Relaxed structures: P-3m1 MgCl2(0001) on F-43m ZnSe(110)

10 cells of MgCl2(0001) on 5 of ZnSe(110), with [14-50] along [1-11]; the film is strained by +4.5% and −4.7% in the plane and +0.4% along its normal. The learned potential PET-MAD placed the film on the substrate, for up to three pairs of terminations. DFT then relaxed up to 6 Å on each side of the interface, with the rest of the substrate held and the rest of the film rigid, and the same atoms of each slab alone.

The strained slab of P-3m1 MgCl2(0001) alone (80 Cl and 40 Mg atoms), relaxed in r2SCAN+rVV10:
120
Lattice="-7.9828 5.6447 0 -3.9914 -11.2894 0 0 0 33.6" pbc="T T F"
Cl -4 -10.083 6.672
Cl -4.799 -6.694 6.673
Cl -8.391 -5.565 6.675
Cl -2.003 -4.437 6.674
Cl -5.596 -3.309 6.672
Cl -9.188 -2.18 6.673
Cl -2.801 -1.049 6.673
Cl -6.393 0.078 6.673
Cl -3.599 2.336 6.673
Cl -7.191 3.466 6.673
Mg -3.331 -8.18 8.052
Mg -6.922 -7.05 8.053
Mg -10.515 -5.922 8.053
Mg -4.129 -4.794 8.053
Mg -7.72 -3.664 8.052
Mg -1.334 -2.535 8.052
Mg -4.926 -1.407 8.053
Mg -8.518 -0.277 8.054
Mg -2.132 0.852 8.054
Mg -5.725 1.98 8.053
Cl -5.449 -8.537 9.424
Cl -9.041 -7.409 9.422
Cl -2.653 -6.279 9.423
Cl -6.247 -5.15 9.423
Cl -9.838 -4.021 9.421
Cl -3.451 -2.893 9.422
Cl -7.043 -1.765 9.423
Cl -0.659 -0.636 9.424
Cl -4.251 0.494 9.423
Cl -7.844 1.624 9.423
Cl -3.91 -9.939 12.502
Cl -4.709 -6.552 12.502
Cl -8.301 -5.424 12.502
Cl -1.915 -4.295 12.502
Cl -5.507 -3.166 12.502
Cl -9.099 -2.037 12.502
Cl -2.713 -0.908 12.502
Cl -6.305 0.221 12.502
Cl -3.511 2.479 12.502
Cl -7.103 3.608 12.502
Mg -3.239 -8.042 13.874
Mg -6.831 -6.913 13.874
Mg -10.423 -5.784 13.874
Mg -4.037 -4.655 13.874
Mg -7.629 -3.526 13.874
Mg -1.243 -2.397 13.874
Mg -4.835 -1.268 13.874
Mg -8.428 -0.139 13.874
Mg -2.041 0.99 13.874
Mg -5.633 2.119 13.874
Cl -5.363 -8.403 15.245
Cl -8.955 -7.274 15.245
Cl -2.569 -6.145 15.245
Cl -6.161 -5.016 15.245
Cl -9.753 -3.887 15.245
Cl -3.367 -2.758 15.245
Cl -6.959 -1.629 15.245
Cl -0.573 -0.5 15.245
Cl -4.165 0.628 15.245
Cl -7.758 1.757 15.245
Cl -3.91 -9.939 18.368
Cl -4.709 -6.552 18.368
Cl -8.301 -5.424 18.368
Cl -1.915 -4.295 18.368
Cl -5.507 -3.166 18.368
Cl -9.099 -2.037 18.368
Cl -2.713 -0.908 18.368
Cl -6.305 0.221 18.368
Cl -3.511 2.479 18.368
Cl -7.103 3.608 18.368
Mg -3.239 -8.042 19.739
Mg -6.831 -6.913 19.739
Mg -10.423 -5.784 19.739
Mg -4.037 -4.655 19.739
Mg -7.629 -3.526 19.739
Mg -1.243 -2.397 19.739
Mg -4.835 -1.268 19.739
Mg -8.428 -0.139 19.739
Mg -2.041 0.99 19.739
Mg -5.633 2.119 19.739
Cl -5.363 -8.403 21.11
Cl -8.955 -7.274 21.11
Cl -2.569 -6.145 21.11
Cl -6.161 -5.016 21.11
Cl -9.753 -3.887 21.11
Cl -3.367 -2.758 21.11
Cl -6.959 -1.629 21.11
Cl -0.573 -0.5 21.11
Cl -4.165 0.628 21.11
Cl -7.758 1.757 21.11
Cl -3.834 -9.816 24.182
Cl -7.427 -8.687 24.182
Cl -4.633 -6.429 24.182
Cl -8.225 -5.3 24.182
Cl -1.839 -4.171 24.182
Cl -5.431 -3.042 24.182
Cl -9.023 -1.913 24.182
Cl -2.637 -0.784 24.182
Cl -6.229 0.345 24.182
Cl -7.027 3.732 24.182
Mg -3.161 -7.912 25.55
Mg -6.753 -6.783 25.55
Mg -10.345 -5.654 25.55
Mg -3.959 -4.525 25.55
Mg -7.551 -3.396 25.55
Mg -1.165 -2.267 25.55
Mg -4.757 -1.139 25.55
Mg -8.35 -0.01 25.55
Mg -1.963 1.119 25.55
Mg -5.556 2.248 25.55
Cl -5.281 -8.272 26.928
Cl -8.873 -7.143 26.928
Cl -2.487 -6.014 26.928
Cl -6.08 -4.885 26.928
Cl -9.672 -3.756 26.928
Cl -3.285 -2.627 26.928
Cl -6.878 -1.498 26.928
Cl -0.491 -0.369 26.928
Cl -4.084 0.76 26.928
Cl -7.676 1.889 26.928
